Relaxed point defects in HoSeBr (Pmmn)

Each is one defect in a periodic cell, named by the atoms that it adds and removes. Nearby atoms may have rearranged, and its site needn't be the most stable one. Unless it was free, the lattice is the bulk crystal's, which may come from another functional.

One interstitial O atom (Br16Ho16OSe16, charge -2), relaxed in r2SCAN+rVV10:
49
Lattice="-8.1375 0 7.9229 -8.1375 0 -7.9229 0 -11.1781 7.9229" pbc="T T T"
Br -11.133 -1.479 -3.116
Br -7.135 -1.547 -2.973
Ho -9.164 -6.939 -1.209
Ho -13.217 -1.401 -1.227
Ho -5.083 -1.428 -1.088
Ho -9.194 -1.318 -1.127
Se -9.175 -4.129 -0.895
Se -5.083 -4.225 -0.753
Se -11.226 -6.958 0.808
Se -15.216 -1.378 0.788
Se -11.219 -1.379 0.79
Se -7.148 -1.344 0.861
Se -3.019 -1.346 0.862
Se -7.495 -6.835 0.957
Ho -6.829 -9.638 1.15
O -5.084 -8.445 1.104
Ho -11.209 -4.143 1.063
Ho -7.174 -4.14 1.138
Ho -2.997 -4.143 1.142
Br -9.069 -9.785 3.003
Br -13.222 -4.2 2.994
Br -5.086 -4.187 3.025
Br -9.237 -4.13 3.037
Br -0.929 -4.127 3.036
Br -5.079 -10.546 3.183
Br -7.087 -7.003 4.817
Br -3.085 -7.001 4.807
Br -7.169 -1.479 4.811
Br -11.17 -1.548 4.953
Br -15.11 -6.953 5.073
Br -11.336 -6.938 5.068
Se -13.221 -9.934 6.655
Ho -9.15 -6.936 6.716
Ho -5.08 -7.019 6.757
Ho -9.109 -1.319 6.798
Se -5.085 -4.229 6.998
Se -9.132 -4.126 7.031
Se -5.08 -9.802 7.071
Se -9.218 -9.726 7.075
Se -0.948 -9.73 7.076
Ho -13.219 -7.148 7.32
Se -7.08 -6.957 8.724
Se -10.812 -6.837 8.888
Ho -7.185 -9.729 9.043
Ho -2.977 -9.731 9.047
Ho -7.097 -4.14 8.984
Ho -11.472 -9.637 9.075
Br -9.231 -9.775 10.923
Br -5.081 -9.747 10.891

One interstitial O atom (Br16Ho16OSe16), loosely relaxed in r2SCAN+rVV10:
49
Lattice="-8.1375 0 7.9229 -8.1375 0 -7.9229 0 -11.1781 7.9229" pbc="T T T"
Br -11.212 -1.427 -3.033
Br -7.152 -1.448 -3.02
Ho -9.176 -6.977 -1.077
Ho -13.267 -1.425 -1.13
Ho -9.193 -1.393 -1.1
Ho -5.131 -1.397 -1.112
Se -9.176 -4.185 -0.809
Se -5.039 -4.245 -0.73
Se -7.089 -6.993 0.871
Se -11.238 -6.937 0.871
Se -15.307 -1.409 0.891
Se -7.147 -1.413 0.872
Se -11.243 -1.347 0.851
Se -3.091 -1.288 0.893
Ho -7.163 -9.797 1.17
Ho -7.151 -4.206 1.186
Ho -11.231 -4.143 1.172
Ho -3.107 -3.965 1.278
Br -5.077 -9.649 3.012
Br -9.187 -9.763 3.079
Br -1.063 -4.389 3.127
Br -13.267 -4.162 3.078
Br -9.197 -4.166 3.067
Br -5.167 -4.146 3.143
Br -15.312 -7.042 4.892
Br -11.206 -6.86 4.859
Br -11.241 -1.395 4.916
Br -7.187 -1.424 4.907
Br -3.09 -7.014 4.977
Br -7.31 -6.941 5.012
Ho -13.24 -7.054 6.747
Ho -5.193 -6.999 6.798
Ho -9.196 -1.379 6.814
Se -13.373 -9.845 7.015
Ho -9.372 -6.991 6.995
Se -9.118 -9.787 7.075
Se -5.125 -9.789 7.107
Se -1.066 -9.762 7.119
Se -5.139 -4.203 7.107
Se -9.246 -4.156 7.17
O -11.43 -7.629 7.939
Se -7.107 -6.994 8.837
Ho -11.255 -9.651 8.938
Ho -7.153 -9.786 9.122
Ho -3.098 -9.687 9.11
Ho -7.148 -4.208 9.081
Se -10.709 -6.743 9.503
Br -9.243 -9.922 10.932
Br -5.114 -9.777 11.026

One interstitial O atom (Br16Ho16OSe16, charge +2), loosely relaxed in r2SCAN+rVV10:
49
Lattice="-8.1375 0 7.9229 -8.1375 0 -7.9229 0 -11.1781 7.9229" pbc="T T T"
Br -11.111 -1.459 -3.062
Br -7.163 -1.531 -3.03
Ho -9.315 -7.033 -1.53
Ho -13.185 -1.51 -1.196
Ho -5.151 -1.215 -1.196
Ho -9.164 -1.362 -1.104
Se -9.105 -4.143 -0.498
Se -5.643 -4.531 -0.355
Se -7.473 -6.036 0.494
O -6.413 -7.622 0.667
Se -11.008 -7.027 0.736
Se -15.271 -1.385 0.731
Se -3.154 -1.508 0.766
Se -11.203 -1.475 0.862
Se -7.078 -1.219 0.852
Ho -6.969 -9.692 1.073
Ho -3.061 -4.317 1.276
Ho -11.308 -4.244 1.266
Ho -7.249 -3.593 2.04
Br -9.02 -9.768 2.99
Br -5.064 -9.923 3.072
Br -1.045 -4.266 3.132
Br -13.35 -4.241 3.134
Br -4.961 -4.237 3.324
Br -9.472 -4.312 3.374
Br -3.249 -7.035 4.712
Br -7.163 -1.643 4.738
Br -11.197 -7.059 4.916
Br -15.155 -7.039 4.902
Br -7.12 -7.002 4.862
Br -11.274 -1.459 4.871
Ho -9.201 -1.423 6.743
Ho -9.154 -7.014 6.784
Ho -5.135 -6.978 6.802
Ho -13.154 -7.286 6.881
Se -13.054 -9.971 7.027
Se -0.946 -9.751 7.035
Se -5.048 -9.737 7.123
Se -9.275 -4.218 7.149
Se -5.101 -4.246 7.14
Se -9.09 -9.786 7.159
Se -11.127 -7.065 8.821
Se -7.109 -6.927 8.792
Ho -2.954 -9.833 9.085
Ho -7.18 -4.133 9.091
Ho -11.125 -9.878 9.155
Ho -7.082 -9.648 9.192
Br -4.969 -9.788 10.998
Br -9.111 -9.826 11.078

One interstitial O atom (Br16Ho16OSe16, charge -1, atomic moments summing to 0.7 μB), loosely relaxed in r2SCAN+rVV10:
49
Lattice="-8.1375 0 7.9229 -8.1375 0 -7.9229 0 -11.1781 7.9229" pbc="T T T"
Br -11.214 -1.392 -3.005
Br -7.101 -1.382 -2.961
Ho -9.178 -6.993 -1.076
Ho -13.279 -1.432 -1.116
Ho -9.183 -1.389 -1.076
Ho -5.106 -1.433 -1.03
Se -9.164 -4.197 -0.816
Se -4.996 -4.258 -0.698
Se -7.05 -7.009 0.806
Se -11.248 -1.332 0.835
Se -11.232 -6.942 0.879
Se -15.295 -1.417 0.901
Se -7.149 -1.435 0.913
Se -3.086 -1.334 0.961
Ho -7.163 -9.803 1.147
Ho -7.124 -4.237 1.167
Ho -11.218 -4.123 1.153
Ho -3.052 -4.105 1.384
Br -5.078 -9.734 2.961
Br -9.173 -4.132 3.043
Br -9.179 -9.748 3.083
Br -13.244 -4.095 3.069
Br -5.192 -4.152 3.176
Br -0.936 -3.987 3.204
Br -11.164 -6.669 4.718
Br -15.39 -7.029 4.826
Br -7.226 -1.472 4.932
Br -7.3 -6.957 5.032
Br -3.117 -6.998 5.012
Br -11.239 -1.414 4.967
Ho -13.193 -7.066 6.606
Ho -5.215 -7.018 6.841
Ho -9.21 -1.412 6.877
Se -13.472 -9.877 6.958
Ho -9.453 -7.004 6.995
Se -9.061 -9.808 7.056
Se -1.102 -9.782 7.117
Se -5.14 -4.219 7.118
Se -5.127 -9.804 7.151
Se -9.254 -4.187 7.22
O -11.421 -7.744 7.54
Ho -11.285 -9.511 8.821
Se -7.142 -7.002 8.865
Ho -7.189 -9.797 9.147
Ho -3.099 -9.718 9.125
Ho -7.153 -4.221 9.111
Se -10.721 -6.81 9.674
Br -9.301 -9.957 10.898
Br -5.122 -9.771 11.039

One interstitial O atom (Br16Ho16OSe16, charge +1, atomic moments summing to 0.7 μB), loosely relaxed in r2SCAN+rVV10:
49
Lattice="-8.1375 0 7.9229 -8.1375 0 -7.9229 0 -11.1781 7.9229" pbc="T T T"
Br -7.093 -1.469 -2.992
Br -11.126 -1.428 -3.041
Ho -9.424 -7.096 -1.518
Ho -13.18 -1.457 -1.132
Ho -9.137 -1.393 -1.125
Ho -5.062 -1.442 -1.085
Se -9.088 -4.308 -0.663
Se -5.234 -4.256 -0.58
O -6.436 -7.665 0.731
Se -11.231 -7.033 0.757
Se -7.88 -6.508 0.788
Se -15.23 -1.409 0.841
Se -11.143 -1.473 0.871
Se -3.022 -1.425 0.894
Se -7.125 -1.282 0.891
Ho -6.987 -9.759 1.103
Ho -11.245 -4.253 1.214
Ho -3.033 -4.229 1.21
Ho -7.097 -3.865 1.551
Br -9.061 -9.646 2.991
Br -5.045 -9.897 3.073
Br -13.251 -4.249 3.118
Br -1.01 -4.249 3.137
Br -9.275 -4.184 3.223
Br -5.003 -4.178 3.239
Br -3.351 -7.043 4.691
Br -7.187 -6.972 4.84
Br -11.208 -1.446 4.923
Br -7.102 -1.437 4.888
Br -15.215 -7.023 4.983
Br -11.271 -6.992 4.957
Ho -9.205 -7.003 6.78
Ho -5.214 -7.022 6.796
Ho -9.141 -1.415 6.797
Se -13.082 -9.879 7.03
Ho -13.23 -7.091 6.984
Se -9.11 -9.803 7.115
Se -5.083 -9.805 7.113
Se -0.966 -9.766 7.081
Se -9.182 -4.204 7.134
Se -5.096 -4.234 7.126
Se -11.132 -7.036 8.847
Se -7.166 -6.964 8.797
Ho -11.142 -9.854 9.104
Ho -3.022 -9.81 9.086
Ho -7.085 -9.698 9.143
Ho -7.135 -4.172 9.12
Br -9.138 -9.785 11.037
Br -5.03 -9.782 11.011

One interstitial N atom (Br16Ho16NSe16, charge -3), loosely relaxed in r2SCAN+rVV10:
49
Lattice="-8.1375 0 7.9229 -8.1375 0 -7.9229 0 -11.1781 7.9229" pbc="T T T"
Br -11.182 -1.566 -2.919
Br -7.043 -1.565 -2.915
Ho -9.113 -1.421 -1.053
Ho -13.243 -1.303 -1.081
Ho -4.99 -1.306 -1.068
Se -5.02 -4.117 -0.884
Se -9.117 -4.202 -0.745
Ho -9.122 -7.154 -0.521
Se -15.246 -1.393 0.838
Se -2.974 -1.398 0.841
Se -11.179 -1.334 0.894
Se -7.055 -1.339 0.902
Se -11.584 -6.806 1.026
Se -6.658 -6.811 1.011
N -9.128 -8.431 1.15
Ho -7.031 -4.154 1.141
Ho -11.211 -4.15 1.134
Ho -2.989 -4.145 1.069
Ho -7.404 -9.614 1.226
Br -9.121 -4.174 3.034
Br -0.979 -4.209 3.013
Br -13.271 -4.083 3.047
Br -4.959 -4.106 3.045
Br -5.078 -9.737 3.06
Br -9.11 -10.638 3.251
Br -11.123 -6.989 4.844
Br -7.116 -6.998 4.849
Br -7.033 -1.486 4.845
Br -11.204 -1.478 4.859
Br -2.886 -6.958 5.098
Br -15.351 -6.939 5.097
Se -0.966 -9.932 6.664
Ho -9.12 -7.012 6.777
Ho -13.191 -6.936 6.755
Ho -5.042 -6.94 6.764
Ho -9.111 -1.358 6.761
Se -9.117 -4.224 7.005
Se -5.082 -4.12 7.032
Se -9.115 -9.798 7.099
Se -13.24 -9.72 7.104
Se -4.991 -9.725 7.115
Se -11.103 -6.955 8.755
Se -7.142 -6.956 8.754
Ho -7.106 -4.14 8.993
Ho -11.226 -9.724 9.07
Ho -7.008 -9.725 9.081
Ho -2.695 -9.622 9.149
Br -9.12 -9.742 10.919
Br -5.014 -9.759 10.993

One interstitial N atom (Br16Ho16NSe16, charge -1), relaxed in r2SCAN+rVV10:
49
Lattice="-8.1375 0 7.9229 -8.1375 0 -7.9229 0 -11.1781 7.9229" pbc="T T T"
Br -11.102 -1.469 -3
Br -7.065 -1.412 -2.978
Ho -13.17 -1.424 -1.108
Ho -9.101 -1.404 -1.074
Ho -5.044 -1.415 -1.064
Ho -8.882 -7.003 -0.907
Se -9.064 -4.18 -0.738
Se -5.132 -4.232 -0.737
N -6.881 -7.513 0.013
Se -15.194 -1.348 0.845
Se -11.195 -6.997 0.936
Se -11.143 -1.409 0.897
Se -3.015 -1.421 0.897
Se -7.075 -1.33 0.929
Ho -7.031 -9.539 0.969
Ho -11.15 -4.218 1.189
Ho -3.024 -4.222 1.158
Ho -7.092 -4.082 1.296
Se -7.581 -6.827 1.662
Br -9.049 -9.991 3.003
Br -5.062 -9.694 2.994
Br -0.975 -4.18 3.049
Br -4.988 -4.151 3.135
Br -13.201 -4.15 3.074
Br -9.178 -4.048 3.168
Br -11.08 -6.995 4.843
Br -15.272 -6.901 4.777
Br -11.179 -1.391 4.937
Br -7.084 -1.395 4.911
Br -7.063 -6.962 4.987
Br -2.88 -6.974 5.01
Ho -13.28 -7.066 6.713
Ho -9.148 -6.988 6.821
Ho -4.961 -7.008 6.818
Ho -9.108 -1.383 6.842
Se -13.047 -9.858 6.968
Se -9.086 -9.782 7.1
Se -5.044 -9.801 7.124
Se -1.066 -9.797 7.06
Se -9.132 -4.189 7.094
Se -5.018 -4.214 7.107
Se -11.217 -6.996 8.763
Se -7.078 -6.945 8.781
Ho -11.15 -9.789 9.059
Ho -2.983 -9.786 9.126
Ho -7.074 -9.711 9.107
Ho -7.082 -4.138 9.065
Br -9.13 -9.774 10.988
Br -5.044 -9.804 11.015

One interstitial N atom (Br16Ho16NSe16, charge +1), loosely relaxed in r2SCAN+rVV10:
49
Lattice="-8.1375 0 7.9229 -8.1375 0 -7.9229 0 -11.1781 7.9229" pbc="T T T"
Br -11.159 -1.627 -3.124
Br -7.156 -1.337 -2.991
Ho -13.185 -1.599 -1.197
Ho -9.137 -6.94 -1.143
Ho -9.215 -1.451 -1.149
Ho -5.1 -1.428 -1.098
Se -9.176 -4.17 -0.786
Se -5.114 -4.192 -0.737
Se -11.192 -6.972 0.848
Se -15.18 -1.359 0.769
Se -11.263 -1.352 0.838
Se -7.223 -1.287 0.844
Se -3.019 -1.353 0.852
Se -7.215 -6.919 0.96
Ho -6.994 -9.707 1.117
Ho -11.201 -4.183 1.226
Ho -7.139 -4.139 1.214
Ho -3.071 -4.135 1.218
Br -9.097 -9.789 3.023
Br -13.271 -4.168 3.078
Br -5.122 -4.152 3.115
Br -0.983 -4.189 3.091
Br -9.177 -4.069 3.119
Br -5.216 -9.795 3.277
Br -7.179 -7.026 4.914
Br -3.06 -6.991 4.896
Br -11.217 -1.348 4.9
Br -7.06 -1.174 4.869
Br -15.147 -7.099 4.992
Br -11.29 -6.663 4.966
Se -12.355 -9.87 6.338
Se -9.891 -9.75 6.777
Ho -5.104 -7.047 6.789
Ho -9.235 -6.847 6.76
Ho -9.142 -1.35 6.767
Se -0.909 -9.739 7.035
Ho -13.205 -7.117 7.04
Se -5.092 -4.27 7.113
Se -9.162 -4.12 7.113
Se -5.137 -9.8 7.185
N -13.197 -9.298 7.876
Se -7.197 -7.044 8.743
Se -11.083 -6.923 8.912
Ho -2.903 -9.751 8.999
Ho -7.139 -4.183 9.098
Ho -6.933 -9.753 9.342
Ho -11.417 -9.699 9.298
Br -9.16 -9.734 10.961
Br -4.872 -9.726 11.031

One interstitial N atom (Br16Ho16NSe16, charge +3), loosely relaxed in r2SCAN+rVV10:
49
Lattice="-8.1375 0 7.9229 -8.1375 0 -7.9229 0 -11.1781 7.9229" pbc="T T T"
Br -11.111 -1.471 -2.968
Ho -9.126 -5.653 -2.879
Br -7.085 -1.438 -2.943
Ho -13.16 -1.422 -1.075
Ho -5.045 -1.383 -1.067
Ho -9.114 -1.331 -1.047
Se -5.233 -4.259 -0.728
Se -9.061 -4.215 -0.616
Se -8.753 -7.458 -0.352
N -7.205 -7.5 0.433
Se -15.244 -1.41 0.845
Se -2.955 -1.458 0.871
Se -11.137 -1.427 0.947
Se -10.877 -7.068 1.041
Se -7.074 -1.379 0.975
Ho -3.129 -4.242 1.053
Ho -7.083 -9.73 1.221
Ho -11.142 -4.156 1.357
Ho -7.059 -4.018 1.405
Br -0.979 -3.832 3.031
Br -13.227 -4.234 3.135
Br -9.053 -9.768 3.197
Br -5.125 -9.77 3.154
Br -9.088 -4.351 3.224
Br -4.966 -4.303 3.156
Br -15.04 -7.068 4.744
Br -3.117 -7.235 4.901
Br -7.033 -1.473 4.904
Br -11.18 -1.404 4.929
Br -7.035 -7.045 5.02
Br -11.335 -7.025 5.083
Ho -9.079 -1.568 6.742
Ho -9.184 -7.056 6.811
Ho -5.068 -7.066 6.955
Ho -13.367 -7.087 7.083
Se -9.116 -4.266 7.133
Se -4.889 -4.268 7.147
Se -13.169 -9.834 7.185
Se -9.128 -9.792 7.247
Se -5.041 -9.805 7.323
Se -1.193 -9.796 7.252
Se -11.192 -7.008 8.914
Se -7.103 -6.972 8.88
Ho -6.954 -4.177 8.984
Ho -11.176 -9.827 9.238
Ho -7.12 -9.762 9.256
Ho -3.084 -9.935 9.416
Br -9.15 -9.796 11.147
Br -5.126 -9.849 11.214

One interstitial N atom (Br16Ho16NSe16, charge -2, atomic moments summing to 0.7 μB), loosely relaxed in r2SCAN+rVV10:
49
Lattice="-8.1375 0 7.9229 -8.1375 0 -7.9229 0 -11.1781 7.9229" pbc="T T T"
Br -11.159 -1.47 -2.938
Br -7.074 -1.475 -2.937
Ho -13.216 -1.334 -1.074
Ho -5.014 -1.338 -1.073
Ho -9.116 -1.405 -1.044
Ho -9.118 -7.106 -0.779
Se -5.037 -4.139 -0.83
Se -9.119 -4.185 -0.737
N -9.116 -8.736 0.588
Se -15.258 -1.382 0.854
Se -2.972 -1.384 0.858
Se -11.177 -1.337 0.915
Se -7.055 -1.339 0.909
Se -11.413 -6.841 1.03
Se -6.822 -6.843 1.031
Ho -7.297 -9.696 1.131
Ho -3.002 -4.146 1.13
Ho -11.19 -4.146 1.18
Ho -7.055 -4.148 1.184
Br -5.101 -9.729 3.066
Br -0.981 -4.182 3.056
Br -13.252 -4.113 3.088
Br -9.121 -4.149 3.079
Br -4.985 -4.11 3.082
Br -9.114 -10.253 3.254
Br -11.141 -6.971 4.918
Br -7.094 -6.967 4.916
Br -11.223 -1.507 4.869
Br -7.013 -1.491 4.868
Br -15.281 -6.92 5.046
Br -2.952 -6.93 5.041
Se -0.991 -9.963 6.55
Ho -9.116 -1.416 6.75
Ho -9.115 -7.016 6.826
Ho -13.192 -6.941 6.839
Ho -5.039 -6.942 6.835
Se -9.116 -9.791 7.143
Se -13.22 -9.735 7.104
Se -5.018 -9.74 7.099
Se -9.116 -4.235 7.073
Se -5.068 -4.135 7.09
Se -11.118 -6.949 8.816
Se -7.111 -6.95 8.812
Ho -2.794 -9.699 9.045
Ho -11.217 -9.732 9.109
Ho -7.013 -9.732 9.111
Ho -7.097 -4.145 9.057
Br -9.114 -9.751 10.951
Br -4.988 -9.749 10.986

One interstitial N atom (Br16Ho16NSe16, atomic moments summing to 0.7 μB), loosely relaxed in r2SCAN+rVV10:
49
Lattice="-8.1375 0 7.9229 -8.1375 0 -7.9229 0 -11.1781 7.9229" pbc="T T T"
Br -11.128 -1.486 -3.121
Br -7.105 -1.391 -3.013
Ho -13.219 -1.597 -1.28
Ho -9.142 -6.946 -1.079
Ho -9.157 -1.364 -1.138
Ho -5.082 -1.427 -1.09
Se -9.161 -4.154 -0.809
Se -5.094 -4.205 -0.757
Se -11.278 -1.35 0.763
Se -15.14 -1.333 0.776
Se -11.2 -6.961 0.895
Se -7.16 -1.352 0.864
Se -3.03 -1.363 0.887
Se -7.212 -6.91 0.999
Ho -7.014 -9.695 1.234
Ho -11.19 -4.16 1.175
Ho -3.051 -4.156 1.191
Ho -7.13 -4.142 1.191
Br -9.149 -9.768 3.108
Br -5.092 -4.152 3.1
Br -0.975 -4.163 3.08
Br -13.23 -4.144 3.064
Br -9.188 -4.079 3.087
Br -5.082 -9.809 3.235
Br -7.17 -1.339 4.838
Br -7.126 -6.963 4.914
Br -3.029 -6.974 4.927
Br -11.183 -1.372 4.934
Br -15.203 -7.029 5.006
Br -11.236 -6.778 4.988
Se -12.88 -9.887 6.247
Ho -5.081 -7.049 6.807
Ho -9.171 -6.926 6.804
Ho -9.14 -1.344 6.83
Ho -13.222 -7.127 7.016
Se -5.094 -9.801 7.135
Se -9.266 -9.738 7.077
Se -0.933 -9.741 7.142
Se -5.081 -4.27 7.085
Se -9.149 -4.133 7.118
N -13.291 -9.247 7.927
Se -7.121 -6.959 8.791
Se -11.096 -6.933 8.89
Ho -11.344 -9.723 9.101
Ho -7.202 -9.746 9.065
Ho -3.003 -9.75 9.091
Ho -7.12 -4.156 9.086
Br -5.117 -9.778 10.921
Br -9.224 -9.762 10.975

One interstitial N atom (Br16Ho16NSe16, charge +2, atomic moments summing to 0.7 μB), loosely relaxed in r2SCAN+rVV10:
49
Lattice="-8.1375 0 7.9229 -8.1375 0 -7.9229 0 -11.1781 7.9229" pbc="T T T"
Br -11.172 -1.519 -3.15
Br -7.146 -1.342 -3.014
Ho -13.222 -1.712 -1.261
Ho -9.199 -1.478 -1.174
Ho -9.164 -6.939 -1.147
Ho -5.104 -1.395 -1.113
Se -9.177 -4.176 -0.763
Se -5.116 -4.158 -0.697
Se -15.16 -1.354 0.736
Se -11.209 -6.969 0.843
Se -11.294 -1.343 0.773
Se -7.234 -1.281 0.836
Se -3.023 -1.345 0.846
Se -7.22 -6.924 0.968
Ho -7.004 -9.713 1.074
Ho -11.209 -4.176 1.242
Ho -7.163 -4.105 1.263
Ho -3.059 -4.107 1.278
Br -9.05 -9.793 2.996
Br -13.27 -4.181 3.098
Br -0.979 -4.183 3.137
Br -5.216 -9.815 3.217
Br -9.204 -4.103 3.153
Br -5.129 -4.138 3.151
Br -7.085 -1.195 4.833
Br -7.201 -7.052 4.903
Br -3.068 -7 4.88
Br -11.225 -1.359 4.887
Br -15.149 -7.107 5.009
Br -11.337 -6.793 4.972
Se -12.248 -9.893 6.341
Ho -9.154 -1.347 6.75
Se -9.82 -9.755 6.821
Ho -5.118 -7.078 6.766
Ho -9.231 -6.819 6.758
Se -0.922 -9.739 7.03
Ho -13.254 -6.935 7.059
Se -5.111 -4.319 7.132
Se -9.178 -4.116 7.148
Se -5.129 -9.803 7.194
N -13.113 -9.289 7.78
Se -7.213 -7.051 8.735
Se -11.108 -6.917 8.905
Ho -2.899 -9.742 9.013
Ho -7.146 -4.19 9.131
Ho -11.342 -9.689 9.34
Ho -6.918 -9.751 9.352
Br -9.137 -9.735 10.994
Br -4.865 -9.71 11.052

One interstitial Co atom (Br16CoHo16Se16, charge +3, atomic moments summing to 2.1 μB), loosely relaxed in r2SCAN+rVV10:
49
Lattice="-8.1375 0 7.9229 -8.1375 0 -7.9229 0 -11.1781 7.9229" pbc="T T T"
Br -11.213 -1.448 -3.096
Br -7.098 -1.333 -3.099
Ho -9.184 -6.969 -1.179
Ho -13.22 -1.392 -1.184
Ho -9.151 -1.38 -1.234
Ho -5.082 -1.372 -1.189
Se -9.168 -4.183 -0.868
Se -5.089 -4.179 -0.855
Se -15.26 -1.396 0.834
Se -11.172 -1.394 0.826
Se -7.127 -1.367 0.825
Se -3.04 -1.367 0.826
Se -11.14 -6.97 0.889
Se -7.09 -6.971 0.86
Ho -7.17 -9.849 1.084
Ho -7.183 -4.094 1.083
Ho -2.996 -4.094 1.083
Ho -11.191 -4.179 1.194
Co -5.082 -6.973 2.215
Br -9.115 -9.751 3.04
Br -5.08 -9.349 3.048
Br -5.086 -4.595 3.042
Br -1.051 -4.19 3.048
Br -13.222 -4.172 3.078
Br -9.115 -4.182 3.052
Br -15.301 -6.975 4.843
Br -11.142 -6.969 4.845
Br -7.101 -1.438 4.831
Br -11.205 -1.317 4.83
Br -7.096 -6.972 4.911
Br -3.075 -6.975 4.913
Ho -13.219 -6.972 6.618
Ho -9.114 -6.972 6.744
Ho -9.149 -1.383 6.7
Ho -5.083 -6.971 6.889
Se -13.225 -9.762 7.063
Se -9.144 -9.76 7.064
Se -5.085 -9.761 7.098
Se -1.029 -9.759 7.066
Se -9.148 -4.182 7.059
Se -5.084 -4.185 7.104
Se -11.213 -6.97 8.781
Se -7.159 -6.97 8.816
Ho -11.134 -9.847 9.003
Ho -7.115 -9.76 9.115
Ho -3.062 -9.76 9.118
Ho -7.12 -4.181 9.115
Br -9.188 -9.75 10.966
Br -5.085 -9.766 11.01

One interstitial Co atom (Br16CoHo16Se16, charge +1, atomic moments summing to 2 μB), loosely relaxed in r2SCAN+rVV10:
49
Lattice="-8.1375 0 7.9229 -8.1375 0 -7.9229 0 -11.1781 7.9229" pbc="T T T"
Br -11.205 -1.457 -3.082
Br -7.102 -1.367 -3.083
Ho -9.157 -6.999 -1.185
Ho -13.221 -1.421 -1.164
Ho -9.152 -1.41 -1.195
Ho -5.084 -1.398 -1.165
Se -9.168 -4.203 -0.865
Se -5.085 -4.2 -0.864
Se -15.262 -1.414 0.83
Se -11.18 -1.414 0.827
Se -7.125 -1.411 0.827
Se -3.043 -1.411 0.827
Se -11.159 -7.002 0.85
Se -7.167 -7 0.863
Ho -7.15 -9.836 1.086
Ho -7.151 -4.166 1.085
Ho -3.02 -4.167 1.084
Ho -11.195 -4.209 1.157
Co -5.082 -6.997 2.14
Br -9.131 -9.787 3.034
Br -5.083 -9.461 3.018
Br -5.084 -4.537 3.018
Br -9.131 -4.208 3.033
Br -1.037 -4.211 3.032
Br -13.222 -4.195 3.058
Br -7.103 -1.453 4.842
Br -11.204 -1.364 4.842
Br -15.238 -6.999 4.88
Br -11.206 -6.999 4.884
Br -7.105 -6.999 4.878
Br -3.062 -6.999 4.884
Ho -9.142 -6.998 6.735
Ho -9.152 -1.409 6.73
Ho -13.222 -6.999 6.805
Ho -5.085 -6.998 6.847
Se -13.223 -9.797 7.06
Se -9.141 -9.793 7.057
Se -5.085 -9.787 7.083
Se -1.03 -9.793 7.057
Se -9.14 -4.204 7.055
Se -5.084 -4.209 7.083
Se -11.138 -7.001 8.781
Se -7.146 -7.001 8.775
Ho -11.157 -9.836 9.008
Ho -7.113 -9.793 9.079
Ho -3.057 -9.794 9.079
Ho -7.113 -4.209 9.079
Br -9.174 -9.788 10.956
Br -5.084 -9.803 10.98

One interstitial Co atom (Br16CoHo16Se16, charge +2, atomic moments summing to 2.8 μB), loosely relaxed in r2SCAN+rVV10:
49
Lattice="-8.1375 0 7.9229 -8.1375 0 -7.9229 0 -11.1781 7.9229" pbc="T T T"
Br -11.212 -1.444 -3.092
Br -7.095 -1.324 -3.093
Ho -9.188 -6.969 -1.168
Ho -13.222 -1.398 -1.176
Ho -9.152 -1.38 -1.224
Ho -5.084 -1.362 -1.176
Se -9.169 -4.18 -0.858
Se -5.084 -4.177 -0.846
Se -15.265 -1.397 0.823
Se -11.176 -1.397 0.82
Se -7.129 -1.37 0.82
Se -3.04 -1.37 0.822
Se -11.146 -6.973 0.876
Se -7.085 -6.972 0.869
Ho -7.181 -9.86 1.075
Ho -7.181 -4.084 1.074
Ho -2.991 -4.085 1.075
Ho -11.205 -4.182 1.18
Co -5.082 -6.971 2.241
Br -9.124 -9.758 3.04
Br -5.083 -9.367 3.042
Br -5.085 -4.574 3.046
Br -9.123 -4.185 3.04
Br -1.045 -4.184 3.038
Br -13.221 -4.173 3.085
Br -15.3 -6.972 4.848
Br -11.142 -6.971 4.85
Br -7.098 -1.439 4.833
Br -11.21 -1.318 4.833
Br -7.104 -6.972 4.908
Br -3.064 -6.975 4.911
Ho -13.22 -6.97 6.626
Ho -9.152 -1.38 6.703
Ho -9.112 -6.97 6.755
Ho -5.085 -6.969 6.89
Se -13.223 -9.762 7.077
Se -9.139 -9.758 7.063
Se -5.086 -9.753 7.101
Se -1.032 -9.758 7.066
Se -9.139 -4.18 7.066
Se -5.084 -4.185 7.1
Se -11.218 -6.972 8.789
Se -7.159 -6.973 8.802
Ho -11.126 -9.86 8.995
Ho -7.104 -9.762 9.103
Ho -3.067 -9.762 9.103
Ho -7.103 -4.183 9.102
Br -9.183 -9.757 10.962
Br -5.084 -9.77 11.007
